Relaxed structures from a DFT study of these cases:
- an O vacancy with added NH near the interface of amorphous HfO2 on amorphous InGa3Zn2O8
- an O vacancy near the interface of amorphous HfO2 on amorphous InGa3Zn2O8

They can include metastable forms and reference structures, such as a clean host or a free molecule. Learned potentials proposed many of the starting structures, and made any amorphous part.

A periodic cell (Ga30HHf40In10NO159Zn20, charge +4), relaxed in r2SCAN:
261
Lattice="11 0 0 0 11 0 0 0 25.96" pbc="T T T"
Ga 0.854 4.931 0.189
O 0.606 1.434 0.462
Ga 1.812 9.409 0.555
O 4.344 10.982 0.638
O 4.508 5.769 0.732
O 0.582 8.061 0.784
O 3.445 8.495 0.906
Zn 4.807 1.881 0.96
O 10.259 5.878 0.955
In 9.678 2.462 1.058
O 7.712 9.976 1.349
O 1.82 5.599 1.675
O 7.213 5.895 1.711
Zn 7.286 0.864 1.763
Zn 7.124 7.989 1.776
In 9.795 9.865 1.869
O 1.012 10.393 1.945
Zn 5.729 4.603 2.032
O 3.193 1.999 2.13
O 6.211 2.645 2.141
Ga 4.532 9.796 2.094
Ga 1.41 1.334 2.184
Ga 0.449 6.841 2.285
O 9.12 7.829 2.344
Zn 2.685 3.874 2.37
In 3.434 6.841 2.43
O 9.352 0.906 2.485
O 8.878 3.697 2.548
Ga 8.92 5.565 2.54
O 0.796 3.15 2.552
O 5.275 8.098 2.804
O 5.791 0.073 3.011
O 1.652 7.9 3.199
O 4.173 4.827 3.29
O 3.351 10.195 3.461
Zn 7.505 2.899 3.632
O 10.593 5.797 3.582
Zn 4.079 1.047 3.689
Ga 1.511 9.71 3.736
Ga 0.349 4.17 4.04
O 1.176 0.753 4.086
O 10.284 9.691 4.077
O 8.151 6.066 4.273
In 10.08 0.848 4.52
In 9.072 7.948 4.49
Ga 6.743 10.61 4.494
O 3.582 6.964 4.705
Ga 5.47 7.826 4.657
O 7.096 8.839 4.727
O 8.015 0.942 4.969
O 10.335 2.985 5.058
O 1.858 4.681 5.057
Ga 3.703 5.101 5.085
O 3.661 2.032 5.236
O 6.607 3.558 5.161
Ga 7.274 5.191 5.579
O 1.659 9.367 5.618
O 5.792 6.285 5.667
O 5.855 0.19 6.008
In 1.94 1.192 6.028
Ga 2.757 7.995 5.997
Zn 5.047 2.864 6.202
O 4.553 8.665 6.3
O 9.817 7.819 6.435
O 10.841 0.358 6.616
Zn 10.977 9.342 6.583
Ga 7.435 1.054 6.775
Ga 10.469 3.27 6.855
O 3.926 4.521 6.912
Zn 1.708 5.13 6.99
Ga 4.719 10.318 7.125
O 8.139 5.161 7.239
O 1.204 2.72 7.297
Zn 5.524 7.218 7.324
O 3.042 0.017 7.43
O 10.807 4.994 7.373
Ga 9.562 6.374 7.507
O 2.118 7.065 7.461
O 9.11 2.232 7.605
O 6.291 2.266 7.591
O 8.283 10.711 7.82
O 7.195 7.658 8.21
Ga 9.919 0.522 8.278
In 7.712 3.549 8.595
O 0.305 9.733 8.644
O 5.7 10.328 8.681
Ga 7.387 9.377 8.829
Ga 4.268 4.614 8.861
O 4.537 6.627 8.881
Ga 2.121 10.27 8.855
Zn 1.799 2.583 9.049
Zn 5.424 1.435 9.238
O 3.839 2.805 9.273
O 9.959 6.884 9.273
Ga 2.687 7.201 9.275
O 6.112 4.612 9.549
O 3.328 9.023 9.475
O 2.6 5.322 9.682
O 1.87 0.705 9.925
In 6.365 6.68 9.946
Ga 10.638 8.583 9.988
O 9.871 0.939 10.123
O 7.082 2.088 10.096
O 8.853 9.207 10.145
O 9.062 3.928 10.329
Ga 9.736 5.614 10.544
O 1.249 7.695 10.553
O 6.388 8.745 10.582
Ga 4.739 9.717 10.602
O 1.261 3.054 10.842
O 4.794 0.527 10.869
Ga 8.246 1.06 11.033
Zn 0.508 0.336 11.207
In 3.283 1.885 11.233
Ga 2.021 4.76 11.343
O 8.112 6.354 11.298
Zn 7.228 3.651 11.409
O 0.1 5.198 11.675
Ga 7.895 8.991 11.719
O 0.001 9.519 11.84
In 10.38 3.043 12.016
O 5.994 6.148 12.087
O 3.533 3.767 12.156
N 7.239 5.545 12.168
O 7.743 10.768 12.248
O 4.383 8.966 12.292
Ga 1.107 7.988 12.427
O 8.076 2.243 12.541
O 2.572 0.656 12.744
O 2.147 6.175 12.831
O 10.844 1.184 12.893
H 7.598 5.683 13.121
Zn 5.77 7.901 13.15
O 7.698 8.164 13.303
O 10.593 7.342 13.352
Zn 10.096 10.293 13.399
Zn 3.42 10.055 13.478
O 1.181 3.443 13.614
O 9.668 4.181 13.697
Hf 0.215 5.466 13.814
Ga 2.944 3.882 13.904
O 2.062 8.559 14.006
Hf 7.346 0.92 14.077
Hf 1.473 1.312 14.281
O 4.193 5.11 14.53
Zn 9.039 7.555 14.599
Hf 3.163 6.93 14.677
O 5.665 2.041 14.759
O 8.756 10.684 14.773
O 4.957 7.822 14.906
O 7.249 4.907 15.034
O 0.305 10.638 14.983
O 6.005 10.56 15.126
O 8.431 2.159 15.349
O 2.994 2.619 15.326
Hf 5.607 3.958 15.301
O 1.651 5.61 15.314
O 2.905 10.88 15.279
O 10.041 5.952 15.524
Hf 9.009 4.136 15.685
O 0.469 1.918 15.955
Hf 4.622 0.675 16.219
Hf 9.803 0.83 16.158
O 7.979 7.896 16.174
Hf 1.446 9.416 16.171
Hf 6.155 8.826 16.346
O 2.635 7.703 16.535
O 10.895 8.112 16.709
O 10.877 4.088 16.959
Hf 0.593 6.17 17.023
Hf 1.765 2.998 17.163
O 5.433 4.135 17.204
O 4.649 9.855 17.347
O 8.3 4.47 17.545
O 5.951 1.248 17.628
O 5.458 7.305 17.611
O 10.007 10.422 17.572
O 3.451 1.877 17.806
Hf 9.05 8.564 17.825
O 2.039 10.182 17.835
O 9.439 1.902 17.906
O 7.315 9.712 17.934
O 2.09 4.857 17.973
Hf 6.77 5.737 18.089
Hf 3.607 8.132 18.415
O 1.002 1.868 18.645
O 10.674 5.824 18.827
O 8.146 6.975 18.807
Hf 5.224 2.855 18.875
Hf 9.992 3.725 18.867
O 1.637 7.591 18.98
Hf 6.519 0.098 19.327
Hf 10.122 0.544 19.292
Hf 2.652 0.553 19.329
O 6.044 4.79 19.606
O 3.802 6.476 19.635
O 10.104 8.457 19.572
O 6.92 2.169 19.814
Hf 1.762 5.696 19.904
O 4.632 0.996 19.95
O 3.406 9.501 19.972
O 8.731 4.599 20.136
O 8.418 10.876 20.139
O 0.804 10.807 20.169
O 0.637 4.013 20.295
O 4.118 3.481 20.448
O 9.838 2.187 20.491
Hf 9.453 6.527 20.48
Hf 0.887 8.81 20.543
O 6.183 9.848 20.948
O 2.334 1.669 21.127
Hf 7.601 3.35 21.345
Hf 4.689 5.373 21.255
O 0.394 6.823 21.263
O 8.092 7.735 21.37
Hf 0.55 2.422 21.563
O 2.622 5.63 21.733
Hf 4.382 9.106 21.849
O 10.293 9.533 21.942
Hf 8.131 9.68 21.858
O 5.294 7.241 21.997
Hf 4.168 2.076 22.054
O 6.599 4.946 22.072
O 2.312 8.477 22.066
O 9.117 5.665 22.404
O 4.195 0.018 22.502
O 6.2 2.204 22.488
O 4.204 4.035 22.923
O 8.679 2.877 22.977
Hf 7.243 6.717 22.963
Hf 1.646 6.819 23.089
O 0.416 1.02 23.249
O 0.49 3.561 23.17
O 7.231 8.752 23.516
O 8.693 10.819 23.506
Hf 10.685 10.222 23.766
Hf 9.63 4.456 23.932
O 3.164 1.776 24.03
O 0.35 8.264 23.954
O 4.267 8.968 23.998
Hf 7.094 2.227 24.41
O 3.118 6.405 24.392
O 0.322 5.851 24.51
O 5.808 6.015 24.486
O 6.065 0.349 24.64
Hf 3.926 10.905 24.552
Hf 1.263 2.228 24.71
O 8.54 6.51 24.682
Hf 4.141 4.532 24.828
O 1.898 10.39 24.971
O 8.052 3.913 25.153
Hf 7.506 10.024 25.179
O 5.424 3.04 25.397
Hf 10.205 7.424 25.396
Hf 4.651 7.518 25.358
O 9.615 9.455 25.512
O 10.682 3.551 25.553
O 2.34 3.866 25.555
Zn 7.219 5.51 25.812
O 8.174 1.258 25.891
O 6.312 8.428 25.956

A periodic cell (Ga30HHf40In10NO159Zn20, charge +2), relaxed in r2SCAN:
261
Lattice="11 0 0 0 11 0 0 0 25.96" pbc="T T T"
Ga 0.887 4.871 0.177
O 0.652 1.35 0.372
Ga 1.831 9.385 0.544
O 4.301 10.991 0.642
O 4.532 5.756 0.7
O 0.547 8.081 0.815
O 10.295 5.859 0.93
O 3.464 8.47 0.899
Zn 4.779 1.893 0.973
In 9.763 2.441 1.093
O 7.72 9.967 1.312
Zn 7.303 0.855 1.725
O 1.849 5.514 1.674
O 7.194 5.876 1.695
Zn 7.088 7.979 1.783
In 9.807 9.811 1.835
O 1.055 10.377 1.942
Ga 1.421 1.296 2.133
O 6.228 2.622 2.123
Zn 5.725 4.582 2.052
Ga 4.514 9.777 2.09
O 3.174 2.028 2.176
Ga 0.524 6.784 2.264
O 9.045 7.787 2.338
O 0.607 3.03 2.395
O 9.356 0.859 2.471
O 8.904 3.725 2.539
Ga 8.908 5.611 2.516
In 3.486 6.766 2.451
Zn 2.646 3.843 2.698
O 5.24 8.069 2.868
O 5.791 0.05 2.987
O 1.73 7.855 3.161
O 4.266 4.894 3.367
O 3.361 10.17 3.48
Zn 7.549 2.884 3.602
O 10.601 5.796 3.55
Zn 4.077 1.016 3.697
Ga 1.527 9.661 3.742
Ga 0.186 4.073 3.895
O 10.33 9.63 4.006
O 1.192 0.745 4.082
O 8.172 6.033 4.28
In 10.098 0.791 4.507
In 9.07 7.929 4.49
Ga 6.75 10.612 4.476
O 1.923 4.268 4.576
Ga 5.464 7.829 4.728
O 7.105 8.847 4.705
O 3.502 6.876 4.877
O 8.033 0.922 4.952
O 10.259 2.954 5.032
O 6.643 3.514 5.127
Ga 3.505 5.022 5.168
O 3.714 1.98 5.264
Ga 7.239 5.161 5.554
O 1.65 9.305 5.616
O 5.902 6.389 5.757
O 5.883 0.177 6.007
In 1.94 1.239 6.018
Ga 2.778 7.995 6.123
Zn 5.102 2.863 6.186
O 4.591 8.634 6.395
O 9.749 7.87 6.459
O 10.835 0.322 6.579
Zn 0 9.318 6.638
Ga 7.462 1.06 6.766
Ga 10.47 3.355 6.803
O 4.1 4.498 6.878
Ga 4.764 10.322 7.151
O 1.105 2.658 7.322
O 7.971 5.141 7.273
O 10.556 5.102 7.298
O 3.076 0.026 7.415
Zn 5.668 7.172 7.466
O 6.313 2.252 7.609
O 9.114 2.272 7.577
Ga 9.145 6.571 7.614
O 2.097 7.343 7.713
O 8.315 10.721 7.805
Ga 9.933 0.588 8.232
Zn 0.983 5.825 8.221
O 7.426 7.573 8.26
O 0.393 9.777 8.65
In 7.735 3.545 8.659
O 5.785 10.306 8.688
Ga 4.262 4.625 8.788
Ga 7.472 9.347 8.85
Ga 2.184 10.326 8.871
Zn 1.758 2.627 9.048
O 4.601 6.633 9.02
Zn 5.455 1.467 9.231
O 10.259 6.853 9.198
O 3.792 2.856 9.276
Ga 2.863 7.367 9.451
O 6.064 4.558 9.574
O 2.441 5.41 9.62
O 3.438 9.155 9.555
O 1.901 0.755 9.948
Ga 10.724 8.638 9.984
O 9.9 1.009 10.076
O 7.123 2.054 10.123
O 8.949 9.268 10.088
In 6.387 6.523 10.279
O 8.921 4.095 10.431
Ga 9.636 5.793 10.639
O 1.355 7.788 10.628
O 6.442 8.708 10.562
Ga 4.874 9.778 10.653
O 1.176 3.116 10.822
O 4.855 0.6 10.874
Ga 8.286 0.978 11.029
Zn 0.489 0.384 11.183
In 3.286 1.914 11.224
O 8.258 6.801 11.204
Ga 1.948 4.792 11.355
Zn 6.999 3.574 11.493
O 0.04 5.25 11.697
Ga 8.026 8.725 11.671
O 0.001 9.557 11.836
In 10.26 3.112 12.013
O 3.464 3.799 12.139
O 5.618 6.037 12.251
O 4.46 9.034 12.319
O 7.97 10.638 12.256
O 8.101 2.174 12.533
Ga 1.078 8.051 12.483
O 2.614 0.698 12.761
N 6.429 4.932 12.819
O 2.115 6.191 12.842
O 10.819 1.234 12.852
H 7.331 5.384 12.995
Zn 5.763 7.84 13.175
Zn 9.947 10.353 13.327
O 10.577 7.378 13.396
O 7.641 8.213 13.389
Zn 3.47 10.085 13.511
O 1.155 3.473 13.638
O 9.613 4.218 13.76
Hf 0.185 5.492 13.837
Ga 2.933 3.861 13.914
O 2.071 8.597 14.013
Hf 7.345 0.929 14.067
Hf 1.419 1.31 14.243
O 4.123 5.102 14.593
Zn 8.927 7.45 14.6
O 5.687 2.144 14.659
Hf 3.149 6.935 14.666
O 8.695 10.699 14.842
O 4.914 7.858 14.927
O 0.26 10.646 14.93
Hf 5.789 4.125 15.003
O 5.921 10.638 15.073
O 8.406 2.208 15.344
O 2.979 2.543 15.29
O 1.628 5.638 15.325
O 2.891 10.884 15.29
O 7.352 5.197 15.551
O 10.053 5.978 15.58
Hf 9.092 4.139 15.812
O 0.451 1.925 15.939
Hf 4.585 0.862 16.12
Hf 1.419 9.444 16.138
Hf 9.783 0.838 16.157
O 7.92 7.907 16.194
Hf 6.114 8.913 16.331
O 2.599 7.714 16.525
O 10.889 8.129 16.71
O 5.456 4.054 16.973
O 10.918 4.097 16.969
Hf 0.636 6.224 17.046
Hf 1.778 3.001 17.138
O 4.648 9.903 17.381
O 10.033 10.412 17.543
O 5.958 1.265 17.55
O 5.448 7.348 17.569
O 8.411 4.349 17.697
O 3.465 1.895 17.771
Hf 6.83 5.729 17.778
Hf 9.033 8.554 17.794
O 2.024 10.171 17.821
O 9.463 1.873 17.91
O 7.33 9.749 17.905
O 2.127 4.848 17.968
Hf 3.619 8.166 18.365
O 1.026 1.876 18.623
Hf 5.282 2.924 18.737
O 8.191 6.903 18.717
O 10.718 5.795 18.845
Hf 10.044 3.69 18.896
O 1.628 7.579 18.942
Hf 6.498 0.117 19.274
Hf 2.686 0.543 19.286
Hf 10.125 0.495 19.279
O 6.037 4.858 19.361
O 10.102 8.463 19.549
O 3.802 6.513 19.606
O 6.936 2.185 19.747
O 4.654 0.992 19.899
Hf 1.779 5.686 19.889
O 3.379 9.502 19.963
O 8.407 10.88 20.122
O 8.831 4.559 20.225
O 0.822 10.812 20.164
O 0.708 3.982 20.31
O 4.207 3.481 20.382
Hf 9.452 6.518 20.45
O 9.873 2.143 20.48
Hf 0.908 8.8 20.509
O 6.181 9.838 20.9
O 2.391 1.656 21.084
Hf 4.739 5.382 21.127
O 0.405 6.814 21.241
Hf 7.63 3.298 21.312
O 8.076 7.725 21.318
Hf 0.593 2.368 21.526
O 2.668 5.626 21.702
Hf 4.396 9.092 21.821
Hf 8.124 9.665 21.818
O 6.635 4.94 21.937
O 10.296 9.511 21.916
Hf 4.219 2.067 21.992
O 5.312 7.229 21.958
O 2.319 8.464 22.046
O 9.131 5.717 22.44
O 4.236 0.005 22.477
O 6.243 2.164 22.471
O 8.71 2.848 22.95
O 4.252 4.013 22.866
Hf 7.246 6.703 22.935
O 0.493 3.522 23.125
Hf 1.661 6.797 23.055
O 0.454 0.973 23.203
O 7.216 8.738 23.476
O 8.699 10.79 23.483
Hf 10.697 10.19 23.741
Hf 9.659 4.424 23.892
O 0.367 8.237 23.936
O 3.185 1.747 23.986
O 4.292 8.95 23.972
Hf 7.118 2.218 24.407
O 5.812 5.998 24.434
O 3.124 6.391 24.369
O 0.339 5.82 24.488
Hf 3.945 10.889 24.53
O 6.084 0.327 24.659
Hf 1.285 2.204 24.66
O 8.514 6.581 24.703
Hf 4.16 4.506 24.769
O 1.935 10.322 24.936
O 8.031 3.954 25.063
Hf 7.518 9.984 25.151
Hf 4.647 7.49 25.34
O 5.428 3.016 25.38
Hf 10.224 7.385 25.377
O 10.688 3.517 25.522
O 2.349 3.85 25.452
O 9.628 9.434 25.488
Zn 7.214 5.524 25.794
O 8.214 1.289 25.878
O 6.305 8.407 25.95

A periodic cell (Ga30HHf40In10NO159Zn20), relaxed in r2SCAN:
261
Lattice="11 0 0 0 11 0 0 0 25.96" pbc="T T T"
O 6.261 8.39 0.011
Ga 0.856 4.835 0.185
O 0.627 1.327 0.386
Ga 1.799 9.356 0.553
O 4.504 5.731 0.736
O 4.275 10.98 0.664
O 0.482 8.086 0.843
O 10.265 5.828 0.945
O 3.431 8.448 0.911
Zn 4.768 1.879 0.984
In 9.737 2.428 1.095
O 7.694 9.955 1.312
Zn 7.282 0.844 1.707
O 1.821 5.508 1.667
O 7.17 5.85 1.702
Zn 7.069 7.962 1.779
In 9.787 9.796 1.817
O 1.05 10.368 1.947
Ga 1.406 1.289 2.133
O 6.217 2.612 2.137
Zn 5.702 4.564 2.073
Ga 4.496 9.764 2.092
O 3.159 2.024 2.18
Ga 0.501 6.771 2.265
O 9.012 7.772 2.333
O 0.589 3.031 2.383
O 9.339 0.846 2.467
Ga 8.886 5.606 2.523
In 3.462 6.758 2.46
O 8.896 3.717 2.553
Zn 2.623 3.838 2.694
O 5.224 8.069 2.856
O 5.77 0.05 2.981
O 1.709 7.846 3.154
O 4.233 4.893 3.372
O 3.348 10.156 3.487
Zn 7.548 2.86 3.619
O 10.583 5.797 3.557
Zn 4.055 1.004 3.704
Ga 1.507 9.653 3.733
Ga 0.156 4.068 3.885
O 10.308 9.629 3.977
O 1.176 0.756 4.068
O 8.166 6.042 4.282
In 10.087 0.789 4.497
In 9.055 7.942 4.486
Ga 6.745 10.643 4.467
O 1.891 4.266 4.562
Ga 5.442 7.871 4.71
O 7.096 8.877 4.692
O 8.023 0.965 4.933
O 3.468 6.892 4.878
O 10.236 2.964 5.033
O 6.603 3.547 5.097
Ga 3.462 5.041 5.158
O 3.686 1.967 5.268
Ga 7.214 5.18 5.547
O 1.624 9.313 5.595
O 5.89 6.424 5.716
O 5.873 0.239 5.976
In 1.905 1.243 6.018
Ga 2.757 8.015 6.133
Zn 5.068 2.89 6.172
O 4.573 8.688 6.338
O 9.739 7.894 6.448
O 10.817 0.321 6.544
Zn 0.014 9.313 6.674
Ga 7.466 1.104 6.764
Ga 10.441 3.399 6.803
O 4.069 4.516 6.831
Ga 4.74 10.376 7.108
O 1.048 2.643 7.321
O 10.548 5.144 7.302
O 7.955 5.178 7.26
O 3.033 0.016 7.394
Zn 5.665 7.233 7.408
O 6.322 2.317 7.575
O 9.092 2.304 7.568
Ga 9.126 6.61 7.614
O 2.031 7.434 7.719
O 8.321 10.751 7.785
Ga 9.945 0.619 8.204
O 7.412 7.642 8.221
Zn 0.932 5.883 8.3
O 5.78 10.397 8.61
In 7.701 3.602 8.678
O 0.384 9.832 8.653
Ga 4.21 4.672 8.756
Ga 7.446 9.412 8.847
O 4.54 6.663 8.864
Ga 2.194 10.342 8.898
Zn 1.764 2.679 9.025
O 3.766 2.879 9.141
Zn 5.471 1.535 9.165
O 10.201 6.908 9.208
O 6.009 4.631 9.529
Ga 2.856 7.395 9.458
O 2.377 5.473 9.618
O 3.46 9.185 9.575
O 1.951 0.785 9.967
O 9.932 1.002 10.039
Ga 10.715 8.702 10.011
O 7.19 2.031 10.097
O 8.938 9.333 10.134
In 6.308 6.636 10.18
O 8.9 4.135 10.419
O 6.421 8.825 10.473
O 1.334 7.857 10.596
Ga 9.557 5.856 10.661
Ga 4.871 9.9 10.662
O 4.843 0.723 10.765
O 1.177 3.154 10.787
Ga 8.328 0.883 10.998
Zn 0.511 0.468 11.163
In 3.322 2.023 11.187
O 8.138 6.833 11.177
Ga 1.878 4.828 11.448
Zn 7.214 3.388 11.557
O 3.587 4.038 11.724
O 10.974 5.329 11.689
Ga 7.939 8.787 11.683
O 5.002 6.743 11.824
O 0.084 9.63 11.848
In 10.283 3.144 12.014
O 7.673 10.659 12.207
O 4.522 9.425 12.389
O 8.406 2.045 12.491
Ga 4.812 5.093 12.508
Ga 1.136 8.07 12.488
O 2.088 6.352 12.814
O 2.858 0.991 12.935
O 0.041 1.316 12.855
N 6.463 4.34 12.999
H 7.098 5.137 13.087
Zn 5.657 8.087 13.176
O 1.302 3.78 13.344
O 10.578 7.446 13.402
O 7.568 8.203 13.366
Zn 10.371 10.425 13.462
Zn 3.447 10.249 13.638
O 9.696 4.204 13.804
Hf 0.218 5.551 13.865
O 2.117 8.642 14.046
Hf 7.424 0.82 14.072
Hf 1.633 2.018 14.098
O 4.254 5.247 14.351
Zn 8.94 7.534 14.542
O 5.73 2.051 14.666
Hf 3.164 6.935 14.693
O 8.902 10.675 14.726
O 4.907 7.954 14.963
Hf 5.638 4.014 15.096
O 0.463 10.698 15.071
O 8.499 2.141 15.328
O 6.111 10.631 15.267
O 1.631 5.705 15.352
O 3.118 2.543 15.492
O 3.259 10.634 15.527
O 7.249 5.071 15.642
O 10.034 5.969 15.61
O 0.517 2.092 15.789
Hf 9.069 4.121 15.796
Hf 9.953 0.837 16.1
Hf 4.612 0.992 16.104
O 7.95 7.916 16.148
Hf 1.561 9.448 16.16
Hf 6.152 8.864 16.421
O 2.707 7.676 16.599
O 10.983 8.103 16.722
O 10.934 4.093 17.007
O 5.373 3.945 17.078
Hf 0.656 6.195 17.074
Hf 1.845 2.984 17.163
O 10.072 10.38 17.51
O 5.946 1.203 17.611
O 5.474 7.181 17.552
O 8.424 4.261 17.726
Hf 6.827 5.615 17.829
Hf 9.12 8.491 17.751
O 3.486 1.844 17.881
O 9.53 1.828 17.877
O 4.914 9.71 17.907
O 7.462 9.68 17.916
O 2.116 10.1 17.903
O 2.159 4.828 18.005
Hf 3.677 8.069 18.435
O 1.045 1.809 18.6
O 8.223 6.838 18.684
Hf 5.263 2.82 18.825
Hf 10.055 3.639 18.886
O 10.737 5.75 18.896
O 1.649 7.508 18.99
Hf 6.396 10.927 19.219
Hf 10.055 0.417 19.259
Hf 2.658 0.493 19.323
O 6.075 4.742 19.454
O 10.126 8.423 19.55
O 3.832 6.436 19.669
O 6.91 2.078 19.8
Hf 1.774 5.619 19.923
O 4.616 0.926 19.991
O 3.248 9.412 20.092
O 8.348 10.797 20.121
O 0.757 10.782 20.185
O 0.718 3.905 20.332
O 8.854 4.518 20.266
O 4.156 3.432 20.435
Hf 9.453 6.492 20.448
O 9.84 2.083 20.459
Hf 0.956 8.765 20.512
O 6.123 9.734 20.925
O 2.352 1.587 21.146
Hf 4.733 5.311 21.187
Hf 7.607 3.251 21.278
O 0.399 6.78 21.267
O 8.042 7.676 21.319
Hf 0.548 2.284 21.521
O 2.651 5.586 21.748
Hf 8.085 9.62 21.808
Hf 4.357 9.036 21.866
O 10.25 9.457 21.934
Hf 4.197 2 22.007
O 6.633 4.892 21.995
O 5.279 7.17 22.015
O 2.269 8.432 22.149
O 6.215 2.133 22.5
O 9.13 5.716 22.486
O 4.223 10.953 22.524
O 8.697 2.794 22.928
O 4.232 3.963 22.905
Hf 7.224 6.67 22.951
O 0.474 3.462 23.124
Hf 1.62 6.754 23.077
O 0.412 0.925 23.23
O 7.16 8.709 23.48
O 8.65 10.755 23.486
Hf 10.645 10.143 23.738
Hf 9.658 4.355 23.854
O 3.163 1.705 24.021
O 0.322 8.197 23.972
O 4.256 8.912 24.017
Hf 7.097 2.197 24.399
O 3.086 6.348 24.41
O 0.297 5.78 24.51
O 5.778 5.956 24.466
Hf 3.917 10.851 24.56
O 6.062 0.307 24.693
Hf 1.262 2.16 24.664
O 8.441 6.628 24.746
Hf 4.13 4.471 24.789
O 8.016 3.943 25.029
O 1.912 10.295 24.955
Hf 7.482 9.943 25.143
O 5.417 2.997 25.402
Hf 10.177 7.348 25.393
Hf 4.617 7.446 25.358
O 10.662 3.483 25.521
O 2.319 3.809 25.474
O 9.587 9.413 25.497
Zn 7.197 5.486 25.803
O 8.204 1.294 25.886
